Relaxed structures: I4/mcm CuAl2(211) on P63/mmc La(0001)

2 cells of CuAl2(211) on 6 of La(0001), with [01-1] along [11-20]; the film is strained by +2.0% and −2.5% in the plane and +0.6% along its normal. The learned potential PET-MAD placed the film on the substrate, for up to three pairs of terminations. DFT then relaxed up to 6 Å on each side of the interface, with the rest of the substrate held and the rest of the film rigid, and the same atoms of each slab alone.

The interface (40 Al, 20 Cu and 24 La atoms), relaxed in r2SCAN+rVV10:
84
Lattice="-7.5005 0 0 1.8751 -9.7435 0 0 0 34.56" pbc="T T F"
La -5.621 -7.584 6.622
La -1.871 -7.584 6.622
La -3.746 -4.337 6.622
La 0.004 -4.337 6.622
La -5.621 -1.089 6.622
La -1.871 -1.089 6.622
La -3.738 -6.507 9.391
La 0.012 -6.507 9.391
La -5.613 -3.259 9.391
La -1.863 -3.259 9.391
La -7.489 -0.012 9.391
La -3.738 -0.012 9.391
La -5.618 -5.537 12.314
La -3.891 -8.891 12.385
La -0.077 -8.778 12.383
La -1.743 -5.595 12.399
La -0.169 -2.362 12.406
La -3.829 -2.283 12.404
La -3.463 -6.54 15.024
La -5.859 -3.029 15.265
La -1.768 -9.226 15.528
La 0.64 -6.275 15.6
La -0.086 -0.247 15.635
La -2.441 -3.353 15.707
Cu -4.205 -5.348 17.574
Cu -5.162 -0.706 17.658
Al 0.426 -8.378 17.948
Al -4.234 -7.934 17.916
Al -1.775 -6.218 17.926
Al -0.241 -3.436 17.928
Al -2.589 -1.219 18.061
Al -4.896 -3.052 18.324
Al -6.374 -5.693 18.679
Al -7.354 -0.717 18.741
Cu -1.91 -8.723 18.772
Cu -2.628 -3.909 18.77
Cu -0.423 -7.223 19.973
Cu -1.311 -2.357 19.986
Al -4.12 -5.402 20.18
Al -5.051 -0.544 20.234
Al -5.501 -8.036 20.449
Al -6.49 -3.199 20.531
Al -0.335 -9.733 20.561
Al -1.273 -4.913 20.57
Al -2.706 -7.582 20.906
Al -3.59 -2.734 20.927
Cu 1.036 -5.731 21.166
Cu 0.105 -0.839 21.186
Cu -4.114 -9.106 22.361
Cu -5.042 -4.251 22.352
Al -0.4 -7.252 22.542
Al -1.322 -2.378 22.555
Al -2.73 -5.098 22.883
Al -3.667 -0.226 22.883
Al -5.013 -6.75 22.957
Al -5.951 -1.878 22.957
Al 1.074 -9.434 23.249
Al 0.137 -4.562 23.249
Cu -2.692 -7.59 23.474
Cu -3.63 -2.718 23.474
Cu -1.274 -6.086 24.674
Cu -2.212 -1.214 24.674
Al -4.096 -9.116 24.92
Al -5.033 -4.244 24.92
Al 1.037 -6.923 25.192
Al 0.1 -2.051 25.192
Al -1.259 -8.617 25.28
Al -2.197 -3.745 25.28
Al -3.584 -6.438 25.563
Al -4.522 -1.566 25.563
Cu 1.108 -9.415 25.794
Cu 0.17 -4.543 25.794
Cu -4.98 -7.901 27.08
Cu -5.918 -3.029 27.08
Al -1.363 -5.906 27.287
Al -2.301 -1.034 27.287
Al -5.882 -5.549 27.554
Al -6.819 -0.678 27.554
Al -2.623 -8.586 27.653
Al 0.138 -8.114 27.716
Al -3.561 -3.714 27.653
Al -0.799 -3.242 27.716
Cu -3.599 -6.196 28.077
Cu -4.536 -1.324 28.077

The strained slab of I4/mcm CuAl2(211) alone (40 Al and 20 Cu atoms), relaxed in r2SCAN+rVV10:
60
Lattice="-7.5005 0 0 1.8751 -9.7435 0 0 0 24" pbc="T T F"
Cu -4.006 -5.402 6.831
Cu -4.944 -0.53 6.831
Al 0.719 -8.439 7.181
Al -0.217 -3.567 7.182
Al -4.019 -7.868 7.275
Al -4.956 -2.997 7.274
Al -1.726 -6.066 7.365
Al -2.664 -1.193 7.365
Al -6.224 -5.739 7.616
Al -7.163 -0.865 7.616
Cu -1.68 -8.602 7.827
Cu -2.616 -3.73 7.827
Cu -0.265 -7.108 9.079
Cu -1.202 -2.236 9.078
Al -4.014 -5.223 9.326
Al -4.951 -0.352 9.326
Al -5.411 -7.922 9.622
Al -6.348 -3.05 9.622
Al -0.218 -9.608 9.734
Al -1.155 -4.737 9.734
Al -2.562 -7.425 9.994
Al -3.499 -2.554 9.994
Cu -6.322 -5.577 10.202
Cu -7.259 -0.706 10.203
Cu -3.995 -8.962 11.449
Cu -4.932 -4.091 11.449
Al -0.258 -7.086 11.651
Al -1.196 -2.215 11.651
Al -4.893 -6.587 12.045
Al -2.609 -4.935 11.971
Al -5.83 -1.715 12.045
Al -3.547 -0.063 11.971
Al 1.195 -9.271 12.337
Al 0.257 -4.399 12.337
Cu -2.572 -7.426 12.562
Cu -3.509 -2.555 12.562
Cu -1.154 -5.923 13.762
Cu -2.092 -1.051 13.762
Al -3.975 -8.953 14.008
Al -4.913 -4.081 14.008
Al 1.158 -6.76 14.28
Al 0.22 -1.888 14.28
Al -1.139 -8.454 14.368
Al -2.077 -3.582 14.368
Al -3.464 -6.274 14.651
Al -4.401 -1.403 14.651
Cu 1.228 -9.251 14.882
Cu 0.291 -4.38 14.882
Cu -4.86 -7.738 16.168
Cu -5.798 -2.866 16.168
Al -1.243 -5.742 16.375
Al -2.18 -0.871 16.375
Al -5.761 -5.386 16.642
Al -6.699 -0.515 16.642
Al -2.503 -8.423 16.741
Al -3.441 -3.551 16.741
Al 0.259 -7.951 16.804
Al -0.679 -3.079 16.804
Cu -3.478 -6.032 17.165
Cu -4.416 -1.161 17.165
